Relaxed surfaces of TaW7 (P4/mmm)

Miller indices refer to the conventional cell with roughly a = 4.5 Å, c = 6.4 Å. A slab's termination, or an adsorbate's site, needn't be the most stable one. Unless it was free, the lattice is the bulk crystal's, which may come from another functional.

A (100) slab (3 Ta and 21 W atoms), relaxed in r2SCAN with the first 8 atoms held:
24
Lattice="4.4976 0 0 0 6.3739 0 0 0 26.144" pbc="T T F"
Ta 0 0 11.948
W 2.249 1.609 11.948
W 0 3.187 11.948
W 2.249 4.765 11.948
W 2.249 0 14.196
W 0 1.609 14.196
W 2.249 3.187 14.196
W 0 4.765 14.196
Ta 0 0 7.415
W 2.249 1.63 7.535
W 2.249 4.744 7.535
W 0 3.187 7.551
W 2.249 0 9.676
W 0 1.6 9.69
W 2.249 3.187 9.7
W 0 4.774 9.69
Ta 0 0 16.45
W 2.249 1.609 16.456
W 0 3.187 16.454
W 2.249 4.765 16.456
W 2.249 0 18.607
W 0 1.61 18.646
W 2.249 3.187 18.609
W 0 4.764 18.646

A (112) slab (5 Ta and 35 W atoms), relaxed in r2SCAN:
40
Lattice="6.3605 0 0 0 9.0046 0 0 0 23.9264" pbc="T T F"
Ta 0 4.521 7.427
W 0 0.011 7.55
W 1.594 2.245 7.527
W 4.767 2.245 7.527
W 1.61 6.788 7.544
W 4.75 6.788 7.544
W 3.18 0.013 7.571
W 3.18 4.519 7.557
W 1.586 0.005 9.708
W 4.774 0.005 9.708
W 0 2.282 9.696
Ta 3.18 2.272 9.721
W 1.583 4.529 9.712
W 4.777 4.529 9.712
W 0 6.756 9.703
W 3.18 6.766 9.718
Ta 0 0.019 11.963
W 3.18 0.019 11.963
W 1.59 2.284 11.972
W 4.771 2.284 11.972
W 0 4.521 11.963
W 3.18 4.521 11.963
W 1.59 6.759 11.954
W 4.771 6.759 11.954
W 1.586 0.032 14.219
W 4.774 0.032 14.219
W 0 2.287 14.223
W 3.18 2.277 14.209
W 1.583 4.513 14.214
W 4.777 4.513 14.214
W 0 6.76 14.231
Ta 3.18 6.771 14.206
W 0 0.027 16.377
W 3.18 0.024 16.355
W 1.61 2.254 16.382
W 4.75 2.254 16.382
W 3.18 4.523 16.369
W 1.594 6.797 16.4
W 4.767 6.797 16.4
Ta 0 4.521 16.5

A (113) slab (12 Ta and 84 W atoms), relaxed in r2SCAN:
96
Lattice="6.3605 0 0 0 22.9481 0 0 0 25.4999" pbc="T T F"
Ta 0 0.02 7.603
W 3.18 0.253 7.659
W 1.577 2.221 8.003
W 4.784 2.221 8.003
W 1.585 13.806 8.083
W 4.776 13.806 8.083
W 0 15.856 8.419
W 3.18 15.856 8.399
W 0 4.411 8.456
W 3.18 4.392 8.479
W 1.596 6.597 8.842
W 4.764 6.597 8.842
W 1.584 18.043 8.81
W 4.776 18.043 8.81
Ta 3.18 20.309 9.103
Ta 0 8.82 9.167
W 3.18 8.786 9.303
W 0 20.267 9.262
W 1.615 11.017 9.673
W 4.745 11.017 9.673
W 1.59 22.516 9.671
W 4.771 22.516 9.671
W 0 1.768 10.149
W 0 13.213 10.064
W 3.18 13.229 10.076
W 3.18 1.793 10.168
W 1.586 3.981 10.567
W 4.774 3.981 10.567
W 1.592 15.46 10.553
W 4.769 15.46 10.553
W 0 6.221 10.993
Ta 3.18 6.201 11.015
Ta 0 17.673 10.984
W 3.18 17.685 10.953
W 1.585 8.407 11.436
W 4.775 8.407 11.436
W 1.596 19.893 11.402
W 4.764 19.893 11.402
W 0 10.588 11.819
W 3.18 10.599 11.835
W 0 22.076 11.894
W 3.18 22.071 11.873
W 1.589 1.318 12.315
W 4.771 1.318 12.315
W 1.589 12.792 12.279
W 4.772 12.792 12.279
W 0 15.005 12.72
Ta 3.18 15.009 12.73
Ta 0 3.547 12.77
W 3.18 3.551 12.78
W 1.592 5.764 13.221
W 4.769 5.764 13.221
W 1.591 17.238 13.185
W 4.77 17.238 13.185
W 0 19.433 13.627
W 3.18 19.427 13.606
W 0 7.957 13.665
W 3.18 7.967 13.681
W 1.595 10.148 14.064
W 4.765 10.148 14.064
W 1.584 21.61 14.098
W 4.777 21.61 14.098
W 0 0.87 14.547
Ta 3.18 0.883 14.516
W 3.18 12.334 14.507
Ta 0 12.354 14.485
W 1.589 3.096 14.947
W 4.772 3.096 14.947
W 1.594 14.574 14.933
W 4.766 14.574 14.933
W 0 16.763 15.332
W 0 5.326 15.423
W 3.18 5.342 15.436
W 3.18 16.787 15.351
W 1.565 7.539 15.827
W 4.795 7.539 15.827
W 1.591 18.988 15.829
W 4.77 18.988 15.829
W 0 9.77 16.197
W 3.18 21.237 16.238
Ta 3.18 9.736 16.333
Ta 0 21.195 16.397
W 1.596 0.513 16.69
W 4.765 0.513 16.69
W 1.584 11.958 16.657
W 4.776 11.958 16.657
W 3.18 14.145 17.044
W 0 14.163 17.021
W 0 2.7 17.101
W 3.18 2.699 17.081
W 1.595 4.749 17.417
W 4.765 4.749 17.417
W 1.603 16.334 17.497
W 4.757 16.334 17.497
W 0 18.302 17.841
Ta 3.18 18.535 17.897

A (101) slab (3 Ta and 21 W atoms), relaxed in r2SCAN with the first 8 atoms held:
24
Lattice="4.4976 0 0 0 7.8009 0 0 0 25.0147" pbc="T T F"
W 0 0.004 11.125
W 2.249 3.929 11.143
W 2.249 1.318 12.052
W 0 5.219 12.052
W 0 2.633 12.98
W 2.249 6.508 12.962
Ta 0 0.022 13.89
W 2.249 3.922 13.89
W 0 2.622 7.716
W 2.249 6.512 7.753
W 0 0.016 8.494
W 2.249 3.916 8.486
W 2.249 1.306 9.172
W 0 5.225 9.184
Ta 0 2.621 10.247
W 2.249 6.512 10.239
W 2.249 1.33 14.802
W 0 5.214 14.787
W 0 2.628 15.786
W 2.249 6.517 15.81
W 0 0.049 16.55
W 2.249 3.897 16.521
W 2.249 1.31 17.299
Ta 0 5.238 17.384

A (102) slab (4 Ta and 28 W atoms), relaxed in r2SCAN with the first 16 atoms held:
32
Lattice="4.4976 0 0 0 11.0245 0 0 0 24.0263" pbc="T T F"
W 2.249 1.85 10.063
W 2.249 4.615 10.076
W 2.249 7.362 10.063
W 2.249 10.11 10.05
Ta 0 0.015 11.363
W 0 2.78 11.376
W 0 5.528 11.363
W 0 8.275 11.35
W 2.249 0.946 12.676
W 2.249 3.693 12.663
W 2.249 6.44 12.651
W 2.249 9.205 12.663
W 0 1.858 13.963
W 0 4.605 13.951
Ta 0 7.37 13.963
W 0 10.135 13.976
W 2.249 2.619 7.635
W 2.249 10.918 7.646
W 2.249 5.424 7.664
W 2.249 8.176 7.652
W 0 0.873 8.743
Ta 0 3.664 8.74
W 0 6.439 8.762
W 0 9.161 8.77
W 2.249 2.798 15.243
W 2.249 0.063 15.266
W 2.249 5.556 15.258
W 2.249 8.34 15.28
W 0 1.02 16.38
W 0 6.552 16.403
W 0 9.316 16.367
Ta 0 3.818 16.468

A (312) slab (8 Ta and 56 W atoms), relaxed in r2SCAN:
64
Lattice="9.0046 0 0 0.0189 11.0245 0 0 0 24.0042" pbc="T T F"
Ta 4.503 7.241 7.539
W 8.985 1.747 7.648
W 4.51 4.472 7.649
W 8.996 4.546 7.612
W 9.011 7.241 7.635
W 4.582 10.027 7.625
W 8.948 9.999 7.622
W 4.513 1.757 7.656
W 6.751 2.725 8.746
W 2.248 2.76 8.735
W 6.778 8.238 8.737
Ta 2.262 11.014 8.691
W 2.255 5.496 8.758
W 6.752 5.497 8.755
W 2.24 8.242 8.752
W 6.767 10.999 8.764
W 4.509 9.197 10.032
W 4.496 0.944 10.053
W 8.998 0.923 10.054
W 4.503 3.696 10.061
Ta 8.999 3.693 10.06
W 4.492 6.449 10.051
W 0.017 6.459 10.054
W 9.013 9.206 10.052
W 2.244 1.836 11.324
W 6.75 1.837 11.341
W 2.263 4.606 11.333
W 6.739 4.586 11.336
W 2.256 7.359 11.332
Ta 6.757 7.353 11.338
W 2.251 10.104 11.329
W 6.772 10.115 11.327
W 4.512 2.749 12.668
W 8.988 2.729 12.671
W 4.501 5.499 12.663
W 9.007 5.499 12.68
W 4.498 8.245 12.677
W 0.015 8.256 12.675
Ta 4.513 11.007 12.666
W 9.014 11.001 12.673
Ta 2.252 3.642 13.945
W 6.748 3.64 13.943
W 2.229 0.876 13.951
W 6.759 0.887 13.953
W 2.253 6.413 13.95
W 6.755 6.392 13.952
W 2.256 9.154 13.952
W 6.761 9.163 13.972
W 4.499 1.839 15.249
W 8.996 1.84 15.246
W 4.503 7.361 15.24
W 4.501 4.611 15.258
W 9.003 4.575 15.27
Ta 9.008 7.346 15.313
W 0.025 10.118 15.252
W 4.492 10.122 15.267
W 6.738 5.579 16.348
W 2.24 0.094 16.369
W 2.255 2.79 16.392
W 6.741 2.863 16.355
W 2.267 5.588 16.356
W 6.688 8.333 16.379
W 2.322 8.361 16.383
Ta 6.748 0.095 16.465
